Relaxed structures: CaLa on amorphous HfSiO4

The learned potential PET-MAD made the oxide and the electrode by melting and quenching. DFT then relaxed the atoms toward forces of 0.1 eV/Å.

A periodic stack of oxide and electrode (Ca15Hf19La15O76Si19), relaxed in r2SCAN:
144
Lattice="10.5 0 0 0 10.5 0 0 0 24.4118" pbc="T T T"
O 7.603 6.771 0.41
O 1.176 0.232 0.497
Si 10.239 1.056 0.572
O 6.877 1.841 0.686
O 2.119 8.277 0.763
O 6.262 9.098 0.898
O 4.149 6.299 1.129
Hf 0.084 7.648 1.274
Si 7.351 8.009 1.388
O 6.171 4.596 1.539
O 0.585 5.763 1.522
Hf 6.065 0.371 1.747
O 8.805 8.711 1.676
O 4.001 0.502 1.829
O 3.626 3.804 2.045
Si 4.641 5.076 1.994
O 9.722 1.087 2.101
O 9.035 4.043 2.083
Hf 2.303 9.748 2.108
Hf 7.301 3.209 2.312
Si 10.173 5.039 2.643
O 0.53 9.071 2.768
O 6.922 7.474 2.871
Hf 3.674 2.126 3.035
O 5.639 2.1 3.043
O 9.351 6.417 3.128
O 7.332 0.209 3.28
O 3.234 8.548 3.433
Hf 9.326 10.101 3.428
O 4.869 5.541 3.537
O 2.091 0.781 3.692
O 0.517 4.426 3.858
Si 8.107 7.137 3.925
O 7.264 3.584 4.402
O 8.734 8.447 4.603
Si 2.891 8.1 4.927
Si 4.33 5.521 5.025
O 7.447 6.189 5.027
O 3.976 1.561 5.069
O 10.027 0.217 5.184
Ca 6.43 1.402 5.218
O 3.045 4.572 5.22
O 1.534 7.25 5.191
Si 2.594 0.655 5.255
Si 7.096 4.722 5.547
O 4.079 7.084 5.547
Hf 1.068 5.24 5.606
O 2.782 9.564 5.747
O 5.487 4.861 6.002
O 9.92 6.077 6.41
Ca 10.179 8.335 6.444
O 1.8 1.346 6.472
O 10.366 3.599 6.517
Hf 9.973 1.558 6.679
O 8.021 1.522 6.808
O 7.903 4.436 6.916
Ca 3.454 3.099 7.172
Si 9.525 4.817 7.483
Ca 4.494 6.794 7.988
Ca 2.64 10.275 8.179
La 7.086 10.075 8.303
La 7.355 3.042 9.006
La 1.305 5.071 9.564
La 9.417 0.169 10.132
Ca 8.304 6.717 10.208
La 5.229 1.242 10.573
La 1.123 8.524 10.789
Ca 1.987 1.789 11.238
La 4.675 4.814 11.288
La 4.941 8.215 11.299
Ca 9.496 3.513 12.183
La 7.725 10.199 12.611
La 1.927 6.392 13.07
La 6.209 2.775 13.514
La 3.916 9.991 13.673
La 0.611 9.926 13.816
Ca 8.732 6.598 13.947
Ca 2.629 3.18 14.508
Ca 5.333 6.304 14.763
La 8.979 1.605 15.182
O 7.499 6.643 15.865
Ca 8.797 9.134 16.608
La 5.447 1.548 16.681
Ca 1.876 7.825 17.067
Ca 8.547 4.278 17.176
O 5.396 6.221 17.332
Si 6.846 6.939 17.3
Ca 1.444 1.673 17.53
O 6.787 8.509 17.569
Hf 4.179 4.867 18.136
O 2.273 5.684 18.096
O 4.674 10.136 18.152
O 10.256 7.979 18.253
O 5.569 3.383 18.415
O 7.93 6.343 18.404
O 10.177 5.386 18.635
Hf 8.827 1.321 18.755
O 2.177 9.319 18.936
Si 9.407 6.777 18.958
Si 1.215 4.995 19.146
O 8.079 3.239 19.233
O 1.366 3.396 19.172
Hf 6.498 9.691 19.166
Si 3.467 10.292 19.235
O 2.897 1.287 19.323
O 6.653 1.221 19.393
O 0.185 0.837 19.481
Si 6.546 2.847 19.604
Hf 0.265 9.319 19.925
O 4.296 5.165 20.033
O 6.732 8.18 20.401
O 9.304 7.447 20.463
O 1.294 5.629 20.589
O 4.37 9.977 20.623
Hf 1.553 2.124 20.837
O 6.027 3.164 21.098
O 1.263 8.248 21.324
Si 7.884 7.664 21.385
O 2.948 3.135 21.698
O 10.406 2.749 21.791
O 10.268 10.127 21.839
Hf 4.244 4.555 21.904
O 2.364 0.46 21.981
O 7.847 0.924 22.048
O 7.736 6.186 21.962
Si 3.93 10.465 22.144
Hf 1.021 6.413 22.386
O 8.124 8.806 22.505
Si 8.835 10.274 22.582
O 5.006 0.93 22.822
Hf 6.559 2.197 22.928
O 2.796 5.615 22.936
O 5.251 6.373 22.872
Si 9.835 3.497 23.114
Hf 1.466 9.238 23.129
O 3.662 9.183 23.128
O 8.158 3.627 23.242
O 10.356 5.002 23.219
O 5.51 3.882 23.424
Hf 6.912 5.428 23.559
O 0.009 7.835 23.729
Hf 3.658 7.205 23.838
O 9.191 0.143 24.123
O 10.323 2.542 24.365

A periodic stack of oxide and electrode (Ca15Hf19La15O76Si19), relaxed in r2SCAN:
144
Lattice="10.5 0 0 0 10.5 0 0 0 25.3055" pbc="T T T"
O 8.826 0.477 0.008
O 2.636 10.244 0.128
O 5.242 0.473 0.153
O 1.458 4.041 0.288
O 3.707 2.51 0.656
Si 3.015 4.043 0.653
O 7.356 8.07 0.796
Hf 5.658 8.981 0.785
Hf 1.406 8.999 0.962
O 9.904 2.537 1.171
Si 9.573 0.971 1.361
Hf 8.708 6.799 1.413
O 9.413 4.868 1.591
O 0.424 0.193 1.81
Hf 5.201 1.736 1.839
O 6.301 3.344 2.188
O 3.188 4.542 2.212
O 4.604 8.079 2.193
O 10.058 8.074 2.29
O 6.245 10.422 2.336
O 8.544 0.914 2.618
O 7.279 5.94 2.757
Hf 10.079 3.54 2.997
O 2.422 9.267 2.956
O 1.575 2.648 3.09
Si 6.932 4.414 3.228
Si 7.422 0.083 3.44
O 4.086 1.427 3.38
Si 2.261 4.114 3.451
Si 3.769 8.498 3.513
Hf 1.531 0.691 3.732
O 0.878 4.935 3.706
Si 9.687 8.53 3.841
O 8.098 9.125 3.832
O 8.268 3.749 3.909
O 3.411 7.183 4.442
O 5.866 4.671 4.474
O 4.718 9.372 4.497
O 0.217 9.571 4.479
O 9.387 7.129 4.612
O 6.8 0.893 4.698
O 3.16 4.111 4.767
Ca 7.01 7.168 4.876
Hf 4.684 0.724 5.251
O 2.508 0.763 5.449
Si 4.628 4.219 5.442
Ca 8.414 2.459 5.864
Si 3.33 6.828 6.037
O 4.82 2.752 6.087
Hf 10.357 6.035 6.075
O 9.849 4.22 6.415
O 4.418 5.586 6.364
O 1.822 6.424 6.428
Ca 0.55 10.059 6.713
O 3.887 8.004 7.008
O 4.472 0.153 7.225
Ca 2.885 2.058 7.466
Si 3.586 9.408 8.18
La 9.722 3.996 8.8
La 5.442 6.783 8.76
La 8.804 7.54 8.812
La 1.34 7.259 9.001
La 6.027 0.316 9.26
La 9.298 0.874 9.577
La 1.692 0.416 10.537
La 6.572 3.961 10.511
Ca 2.817 4.347 10.713
La 4.002 8.497 11.125
La 7.363 8.505 11.749
La 9.233 5.309 12.235
La 0.677 8.214 12.637
Ca 4.724 1.572 12.898
Ca 8.636 1.585 12.99
La 5.646 5.58 13.195
Ca 1.716 4.267 14.177
La 8.312 8.181 14.804
Ca 4.472 8.834 14.92
Ca 0.898 0.473 15.488
Ca 7.981 4.171 16.138
La 0.63 7.197 16.463
Ca 4.199 5.8 17.062
O 0.62 1.052 17.827
Ca 3.097 9.366 18.235
O 0.719 9.066 18.335
Ca 7.804 7.294 18.358
O 0.029 3.768 18.457
Ca 6.835 0.621 18.583
O 8.059 4.877 18.657
Si 0.829 2.401 18.795
O 10.089 6.39 18.75
O 5.09 2.199 19.006
O 2.42 2.614 18.988
Si 0.021 10.432 19.045
O 8.9 10.281 19.143
Hf 6.244 3.914 19.212
Si 9.588 4.901 19.2
O 4.793 5.321 19.394
Si 3.709 2.015 19.838
O 0.06 1.621 20.006
Hf 0.605 7.712 20.014
O 3.41 0.438 20.163
O 2.683 8.339 20.199
Hf 3.464 6.415 20.447
O 7.351 7.779 20.579
O 0.532 9.931 20.622
O 9.687 4.77 20.825
O 1.517 5.806 20.831
O 6.877 0.129 20.859
O 7.122 3.579 20.909
Hf 8.803 9.246 21.007
O 3.914 2.977 21.116
O 4.802 7.859 21.537
O 1.144 3.216 21.627
Si 0.611 4.718 21.671
Hf 3.279 9.473 21.733
Si 6.401 7.671 21.895
O 10.073 7.788 21.91
Hf 0.622 1.304 22.007
Si 6.449 0.053 22.394
O 3.634 5.277 22.362
O 9.496 0.049 22.577
Si 3.898 3.657 22.596
O 6.605 6.271 22.648
O 4.831 0.138 22.726
Hf 7.022 4.332 22.711
O 2.197 0.328 22.775
O 2.334 7.885 22.779
O 6.924 8.984 22.788
O 5.377 3.468 23.241
O 0.432 5.236 23.2
O 7.291 1.11 23.332
O 2.943 2.771 23.532
O 10.024 2.149 23.613
Hf 0.385 7.423 23.71
Si 8.866 0.984 23.776
O 8.26 3.975 24.133
Hf 3.52 6.723 24.082
Hf 3.608 1.037 24.341
O 4.795 8.068 24.56
O 0.088 8.985 24.814
Hf 10.038 4.247 24.989
O 9.596 6.383 24.969
O 3.894 5.072 25.097
O 1.97 7.238 25.274

A periodic stack of oxide and electrode (Ca15Hf19La15O76Si19), relaxed in r2SCAN:
144
Lattice="10.5 0 0 0 10.5 0 0 0 25.3931" pbc="T T T"
O 5.653 9.478 0.211
O 5.909 2.196 0.254
Hf 7.876 1.85 0.361
Hf 1.069 2.031 0.744
O 3.301 5.237 0.805
Hf 10.312 6.515 0.956
Si 2.207 9.143 1.036
O 8.049 10.066 1.062
O 1.286 7.857 1.184
O 5.425 7.182 1.533
O 9.755 1.805 1.605
O 8.713 7.361 1.646
Si 5.151 8.781 1.602
O 1.328 10.384 1.81
O 3.591 9.014 1.886
O 2.226 2.592 2.301
O 7.544 2.847 2.285
Hf 4.375 5.742 2.264
O 0.398 5.265 2.415
O 4.811 3.613 2.48
Hf 8.138 8.814 2.78
O 6.065 9.313 2.843
Si 3.598 2.539 3.075
Si 6.342 3.496 3.132
O 4.361 1.151 3.222
O 6.54 5.133 3.341
Si 0.769 10.149 3.383
O 10.027 9.105 3.499
Hf 8.936 1.841 3.646
O 3.305 6.461 3.755
O 7.843 0.239 3.885
Si 0.154 5.226 3.978
O 0.252 1.023 4.082
O 2.019 9.574 4.202
O 9.074 5.118 4.275
Hf 5.79 0.394 4.397
O 6.322 2.582 4.445
O 7.776 7.366 4.394
O 3.405 3.256 4.534
Si 7.588 5.754 4.539
O 0.8 6.569 4.743
O 0.887 3.989 4.756
Si 2.423 6.671 5.089
O 4.561 9.523 5.123
O 8.829 2.462 5.511
Si 2.308 3.851 5.548
Si 3.006 9.509 5.501
Ca 9.62 7.998 5.818
O 7.015 5.072 5.88
O 2.795 5.357 6.026
O 2.689 7.959 6.008
O 6.038 0.955 6.395
O 2.642 0.226 6.495
Ca 0.298 1.447 6.518
Hf 7.097 2.858 6.618
O 2.188 2.931 6.851
O 5.15 3.367 7.108
Hf 4.045 1.684 7.174
Ca 5.178 5.611 7.186
Ca 6.806 10.105 8.214
Ca 1.889 4.268 9.005
Ca 8.234 5.837 9.418
Ca 0.022 8.887 9.458
Ca 9.08 2.102 9.845
La 5.488 2.955 9.972
La 2.884 0.774 10.303
La 4.448 7.549 10.456
La 0.944 6.318 12.218
La 5.954 10.042 12.188
La 3.721 5.111 12.348
La 1.134 2.706 12.552
La 2.004 9.366 12.696
La 9.343 10.101 12.895
Ca 7.5 6.732 13.204
La 7.686 2.783 13.507
La 3.917 1.627 13.964
Ca 4.367 7.639 14.98
La 10.469 1.876 15.396
La 5.453 3.934 15.486
La 1.806 4.665 15.526
La 7.091 10.408 15.561
Ca 0.498 8.382 16.037
Ca 8.476 5.578 16.785
O 0.254 6.186 16.823
Ca 3.433 1.666 17.844
Si 0.414 6.266 18.437
Ca 4.045 5.783 18.625
O 0.636 7.899 18.686
Ca 7.037 2.453 18.998
O 1.626 5.33 19.004
O 9.473 5.85 19.047
O 6.243 9.323 19.43
O 8.933 9.193 19.473
O 3.487 10.247 19.52
O 2.248 2.058 19.867
Si 10.493 8.849 19.883
O 0.903 10.189 19.91
O 4.315 7.679 20.112
Si 4.713 9.259 20.085
O 9.981 3.394 20.212
Si 7.578 8.733 20.249
Si 2.228 0.523 20.356
O 7.075 4.278 20.376
O 7.538 7.136 20.603
O 5.527 2.017 20.745
Hf 1.712 4.218 20.777
O 8.103 1.431 20.868
O 3.807 4.629 20.85
Hf 8.74 5.223 20.875
Si 9.319 2.396 21.329
O 10.44 8.036 21.261
O 4.887 9.947 21.54
Hf 5.575 3.824 21.714
O 7.426 9.284 21.791
O 0.266 5.201 21.876
Hf 3.931 6.61 21.909
O 2.33 0.501 22.041
Hf 6.461 0.829 22.043
O 10.436 1.439 21.995
O 2.602 8.272 22.287
O 8.751 3.534 22.356
O 5.787 5.762 22.357
Hf 1.065 6.974 22.53
O 1.902 3.093 22.65
Hf 7.029 7.386 22.745
Si 1.3 1.577 22.841
O 8.506 6.02 22.805
O 5.037 7.978 23.212
Hf 3.787 9.527 23.315
O 2.803 5.878 23.423
O 4.774 0.862 23.594
O 4.605 3.57 23.664
Hf 9.697 4.645 23.928
O 7.456 0.444 24.16
O 0.975 1.144 24.347
O 0.296 6.432 24.367
O 7.679 8.245 24.42
Hf 2.778 4.277 24.528
Si 4.721 2.172 24.564
O 8.608 3.354 24.949
O 2.64 9.528 24.945
O 0.868 3.812 25.136
Si 7.24 9.611 25.093
O 3.241 2.317 25.278

A periodic stack of oxide and electrode (Ca15Hf19La15O76Si19), relaxed in r2SCAN:
144
Lattice="10.5 0 0 0 10.5 0 0 0 24.7736" pbc="T T T"
O 9.081 2.121 0.064
Hf 4.602 2.215 0.097
Si 0.184 2.187 0.22
O 9.723 6.755 0.299
O 3.803 0.06 0.372
O 0.793 0.684 0.432
O 6.47 2.424 0.578
O 7.262 7.639 0.8
O 8.215 4.448 0.933
Si 7.959 2.873 0.981
O 1.935 5.317 1.103
Hf 0.906 7.014 1.237
O 10.014 9.08 1.297
O 0.497 2.983 1.608
O 1.987 9.138 1.616
Si 0.646 10.156 1.659
O 3.651 2.468 1.752
O 4.308 6.172 1.786
Si 3.513 9.83 1.817
Hf 8.335 6.179 1.89
O 4.688 8.832 2.212
Hf 2.348 3.695 2.445
O 8.299 2.248 2.501
O 10.151 6.448 2.765
O 3.286 0.298 3.079
O 0.449 0.401 3.065
O 6.909 10.434 3.081
Si 3.798 6.286 3.318
O 7.534 5.113 3.4
O 2.259 6.984 3.388
O 7.744 7.748 3.475
Si 7.552 1.276 3.676
Hf 10.275 2.582 3.658
Hf 5.933 8.825 3.755
O 3.507 4.765 3.865
O 0.776 4.402 3.965
O 4.851 7.04 4.306
O 8.942 0.983 4.511
O 6.459 2.124 4.452
Hf 0.743 6.332 4.572
Si 3.473 0.262 4.685
O 10.144 8.309 4.826
Si 7.898 4.814 4.926
Si 8.572 7.808 4.878
O 9.009 3.65 5.054
O 4.748 9.815 5.091
Hf 0.194 10.399 5.13
O 3.693 1.731 5.322
O 0.662 1.938 5.441
Hf 2.23 3.417 5.413
O 8.76 6.248 5.407
O 2.174 10.05 5.405
O 7.639 8.892 5.682
O 6.611 4.502 5.886
O 1.71 5.517 6.078
Hf 5.599 2.629 6.2
Ca 4.733 5.879 6.405
O 3.998 3.804 6.572
O 7.211 0.938 6.843
Ca 9.222 2.3 6.901
O 9.613 10.317 6.855
Si 7.899 9.928 7.119
Ca 3.763 9.493 7.426
Ca 0.952 5.827 8.181
Ca 3.196 2.97 8.646
Ca 0.105 9.825 8.951
La 6.499 0.995 9.329
Ca 7.266 7.999 9.492
La 6.361 4.39 9.868
La 3.767 7.019 10.446
Ca 9.937 3.16 10.701
La 3.09 0.308 11.428
Ca 0.008 6.818 11.987
La 3.108 4.228 12.175
Ca 9.364 10.308 12.329
La 6.273 2.666 12.68
La 6.294 6.228 12.666
La 6.125 9.961 12.949
La 3.651 7.959 13.876
La 0.852 2.021 13.997
La 8.971 4.484 14.473
La 3.722 0.92 15.016
La 2.064 5.541 15.427
Ca 0.489 8.925 15.379
Ca 7.38 7.809 15.619
Ca 7.781 1.223 15.851
La 5.292 4.476 15.989
La 0.919 2.139 17.236
O 10.391 8.269 17.612
Ca 3.996 8.313 17.796
Ca 8.94 5.073 18.033
Si 1.238 7.218 18.042
O 6.805 1.337 18.213
O 8.374 9.79 18.175
O 4.927 3.257 18.259
Si 9.878 9.391 18.671
O 0.385 0.167 18.777
Si 6.242 2.684 19.001
O 1.903 3.388 18.951
O 0.398 6.08 19.035
Si 7.19 10.485 19.047
O 2.042 8.314 19.126
O 5.896 9.452 19.099
O 7.468 3.711 19.356
O 3.042 0.699 19.82
Hf 3.539 2.62 19.875
O 3.344 5.111 20.215
O 4.797 7.382 20.242
O 10.037 8.804 20.186
Hf 1.265 4.819 20.328
Hf 1.588 10.002 20.351
O 7.687 0.338 20.519
O 5.595 2.247 20.453
O 7.434 7.921 20.532
Si 5.965 8.509 20.472
Si 4.407 5.983 21.036
O 0.117 3.451 21.239
O 8.893 5.544 21.188
Hf 7.455 4.243 21.304
O 5.742 5.195 21.401
Hf 9.138 7.483 21.502
O 2.556 2.971 21.598
O 0.927 0.852 21.706
O 1.085 6.538 21.69
O 5.531 9.502 21.694
Si 1.075 2.419 22.065
O 2.562 8.889 22.137
Hf 6.892 0.875 22.278
O 3.617 6.454 22.43
O 7.582 2.693 22.454
Si 2.167 7.323 22.572
O 10.059 8.512 22.939
O 4.989 1.041 23.132
O 7.634 7.454 23.135
Hf 4.195 9.692 23.237
O 7.773 10.259 23.625
O 0.912 2.721 23.665
O 5.137 8.238 24.075
O 3.86 3.87 24.174
Si 6.422 7.22 24.218
O 2.156 7.252 24.203
O 5.767 5.781 24.267
Hf 8.832 8.739 24.401
Hf 3.771 5.733 24.683

A periodic stack of oxide and electrode (Ca15Hf19La15O76Si19), relaxed in r2SCAN:
144
Lattice="10.5 0 0 0 10.5 0 0 0 26.2155" pbc="T T T"
Hf 8.232 6.035 0.055
O 1.371 9.794 0.077
O 9.997 2.746 0.21
O 4.308 8.356 0.207
O 6.833 4.679 0.446
Si 5.566 3.801 0.844
O 4.224 4.781 1.04
O 9.29 10.458 1.21
O 2.809 6.709 1.51
O 7.612 7.389 1.531
Hf 0.643 6.536 1.598
Si 4.511 8.953 1.743
Si 1.576 9.854 1.722
O 9.321 5.332 1.772
O 5.839 9.897 1.778
Hf 9.847 1.858 1.91
Hf 7.715 9.333 1.889
O 0.626 8.578 2.132
O 3.131 9.692 2.139
O 1.712 4.555 2.248
Si 3.137 5.282 2.216
O 1.063 0.8 2.315
O 5.703 3.071 2.27
O 7.972 1.81 2.599
O 4.84 7.821 2.844
Si 6.942 2.832 3.309
Hf 8.142 6.337 3.296
O 10.45 2.73 3.648
O 3.777 5.393 3.737
O 8.437 8.631 3.695
O 7.53 4.29 3.761
Hf 0.126 4.943 3.758
O 1.321 6.669 3.819
Hf 0.018 8.129 4.166
O 1.128 9.761 4.327
Hf 1.053 1.149 4.612
O 6.353 2.147 4.665
Hf 4.675 7.306 4.711
O 2.876 1.561 4.995
O 6.511 6.703 4.978
O 9.348 6.177 5.077
Si 3.178 4.851 5.263
O 1.62 4.513 5.364
O 4.316 3.776 5.646
Hf 4.685 1.803 5.696
O 4.296 8.935 5.732
Ca 6.705 4.477 5.949
O 3.596 6.192 6.114
O 0.043 0.651 6.349
Ca 8.036 7.891 6.342
O 10.334 8.375 6.261
Ca 0.28 5.848 6.942
Si 3.664 9.522 7.126
O 2.043 9.616 7.173
Si 0.34 9.682 7.244
O 4.311 0.526 7.277
Ca 8.886 1.489 7.728
O 4.072 8.592 8.402
Ca 3.953 6.274 8.451
Ca 4.903 1.99 8.981
Ca 7.818 5.12 9.747
Ca 5.797 8.96 9.843
La 9.382 8.966 10.063
La 1.968 9.299 10.101
La 0.887 2.679 10.475
La 1.127 5.833 11.012
La 7.768 1.531 11.447
La 4.196 4.141 11.834
La 4.139 0.445 12.782
Ca 6.236 7.051 13.103
La 1.15 1.098 13.174
La 8.656 4.047 13.305
La 10.143 7.633 13.368
La 2.729 7.933 13.919
La 7.795 10.307 13.937
La 5.765 2.992 14.395
La 1.538 4.539 14.526
La 4.702 10.132 15.697
Ca 8.162 6.861 16.34
Ca 0.22 9.81 16.421
Ca 4.679 5.709 16.599
Ca 8.902 2.922 16.945
Ca 2.232 2.238 17.544
Ca 1.315 6.302 17.848
O 10.026 9.132 18.606
O 7.97 7.147 18.737
O 5.385 5.389 18.774
O 8.308 4.301 18.964
Si 9.191 7.991 19.428
O 1.761 0.994 19.584
Hf 10.355 0.382 19.741
O 3.513 2.833 19.742
Hf 3.725 4.786 19.835
Hf 6.985 5.632 19.898
O 10.301 6.868 19.86
O 9.259 1.999 20.061
O 1.956 5.673 20.145
Si 8.971 3.555 20.25
Si 2.919 1.546 20.583
O 8.674 8.933 20.664
O 10.234 4.391 20.805
O 4.057 0.472 20.918
Si 0.525 5.819 20.909
O 7.654 3.826 21.256
O 5.182 5.522 21.29
O 6.112 8.966 21.269
O 7.622 6.735 21.436
O 0.301 10.402 21.622
Si 7.521 8.321 21.679
O 6.715 1.444 21.967
O 2.262 2.049 21.97
Hf 5.402 0.038 22.251
O 3.259 4.362 22.297
O 0.599 6.342 22.405
Si 7.065 2.909 22.529
Si 4.75 4.938 22.772
O 5.75 3.689 23.046
Si 2.347 3.221 23.062
O 7.814 8.791 23.207
Si 0.647 10.204 23.167
O 0.851 3.644 23.391
O 2.235 10.229 23.461
O 8.184 2.826 23.658
O 0.087 8.766 23.814
O 4.643 0.986 23.879
O 4.51 5.769 24.113
O 5.415 9.132 24.085
O 10.31 0.673 24.241
Hf 0.577 6.775 24.355
O 3.053 2.93 24.483
Hf 9.847 3.264 24.566
O 2.489 7.788 24.575
Si 6.904 8.568 24.569
O 9.505 5.23 24.814
Hf 3.442 9.668 24.915
O 6.982 7.041 25.033
Si 4.145 1.911 25.114
O 1.648 5.66 25.642
Hf 9.892 9.643 25.613
Hf 3.469 6.489 25.697
O 7.753 9.421 25.709
O 5.272 2.768 25.866
O 9.97 7.521 26.013
O 3.523 0.788 26.077

A periodic stack of oxide and electrode (Ca15Hf19La15O76Si19), relaxed in r2SCAN:
144
Lattice="10.5 0 0 0 10.5 0 0 0 24.0368" pbc="T T T"
O 5.443 3.757 0.044
Si 6.674 6.772 0.135
O 7.478 5.345 0.178
O 3.382 8.365 0.15
Si 3.001 9.929 0.237
Si 7.033 3.784 0.387
O 7.571 8.01 0.603
O 0.345 6.572 0.686
Si 10.374 0.06 0.817
O 6.827 0.211 0.925
Si 3.835 6.988 0.923
O 1.543 10.247 1.034
O 4.059 0.246 1.128
O 3.189 3.43 1.246
O 5.429 6.833 1.188
O 10.088 4.06 1.627
O 9.642 9.441 1.662
O 10.354 1.409 1.75
O 7.448 3.253 1.837
Si 5.489 0.341 1.925
O 3.065 6.942 2.301
Hf 7.79 9.102 2.271
Hf 0.128 5.708 2.488
Hf 9.11 2.863 2.823
Si 3.053 3.647 2.82
O 5.692 9.493 2.827
O 5.391 1.624 2.866
O 8.981 6.951 2.998
Hf 1.386 0.806 3.066
O 1.9 4.712 3.162
O 8.12 0.549 3.317
O 2.784 2.156 3.473
O 4.29 4.135 3.744
O 9.628 4.474 4.059
Hf 3.155 6.279 4.194
O 7.39 8.388 4.236
O 1.447 9.859 4.217
O 0.118 1.729 4.331
O 1.066 6.693 4.372
O 5.2 6.661 4.443
Si 8.322 7.086 4.466
Hf 4.68 2.095 4.699
Si 7.684 1.065 4.775
O 7.932 2.695 4.764
O 3.355 8.248 4.883
Hf 5.357 8.617 4.925
O 7.622 5.796 5.166
O 6.202 0.627 5.282
O 9.441 7.641 5.561
O 3.534 0.815 5.694
Si 0.406 6.92 5.814
O 8.838 0.589 5.868
Si 10.303 1.375 5.909
Hf 8.935 4.251 5.945
Hf 5.616 5.268 5.887
Hf 2.404 9.647 6.016
O 3.337 5.452 6.054
O 5.21 3.263 6.227
O 10.26 2.822 6.621
O 0.041 5.532 6.613
O 0.711 0.328 6.753
O 1.237 7.915 6.786
Ca 1.939 3.927 7.187
Ca 9.145 9.316 7.203
La 5.209 0.124 7.668
Ca 3.455 7.064 7.76
Ca 5.794 3.526 8.55
La 6.697 7.083 8.722
Ca 0.049 6.424 9.031
Ca 1.144 0.398 9.25
La 8.915 3.218 10.289
La 7.435 10.282 10.483
La 4.052 8.86 11.036
La 4.288 5.742 11.117
La 4.141 1.654 11.151
La 1.669 3.874 11.231
Ca 7.996 6.695 12.154
La 1.206 7.66 12.315
La 9.868 0.705 12.736
La 6.457 2.884 12.935
La 6.352 9.809 13.824
La 2.422 0.885 13.951
Ca 9.972 4.299 14.18
Ca 3.249 4.574 14.413
La 3.619 8.306 14.898
Ca 9.937 8.133 15.372
Ca 6.556 5.842 15.831
Ca 8.602 1.213 16.243
Hf 1.233 2.821 16.699
Ca 4.768 2.057 16.758
O 10.122 4.165 16.789
O 9.589 6.85 17.31
O 10.447 1.461 17.703
Si 9.306 5.186 17.73
O 7.713 4.95 17.755
O 2.62 1.869 18.004
La 3.053 5.908 17.978
Ca 5.88 8.725 18.14
Ca 1.711 10.117 18.159
O 4.254 3.803 18.595
O 8.217 0.747 18.726
O 6.374 2.54 18.768
Si 10.081 7.172 18.887
O 1.092 7.7 19.028
Si 9.706 1.361 19.138
Hf 6.108 4.606 19.11
O 9.934 5.557 19.238
Si 3.166 2.785 19.251
Si 6.901 1.265 19.584
O 9.076 8.174 19.647
O 5.806 0.054 19.669
O 2.004 3.79 19.768
O 9.542 2.783 19.864
O 10.482 0.225 19.967
O 3.744 1.816 20.4
O 4.921 5.814 20.38
O 6.713 7.745 20.361
O 2.377 9.843 20.396
O 7.364 4.634 20.679
Hf 2.348 7.761 20.728
Si 8.178 8.158 21.026
Hf 4.24 0.015 21.075
O 7.452 1.667 21.085
Si 5.463 7.083 21.203
O 4.295 8.258 21.254
Hf 8.621 3.504 21.493
Hf 1.51 3.868 21.678
O 1.714 6.061 21.674
Hf 0.856 0.073 21.754
O 8.009 9.58 21.753
O 0.828 2.04 21.923
O 8.776 7.073 22.037
O 0.766 8.448 22.038
O 10.157 4.608 22.275
O 5.511 0.294 22.55
O 3.159 3.571 22.679
O 5.986 6.881 22.703
O 2.768 0.012 22.787
Hf 0.06 6.64 22.808
Hf 7.355 0.561 22.902
O 9.892 0.226 23.343
O 7.759 2.772 23.311
Si 3.873 4.13 23.986
O 3.511 5.717 24.002
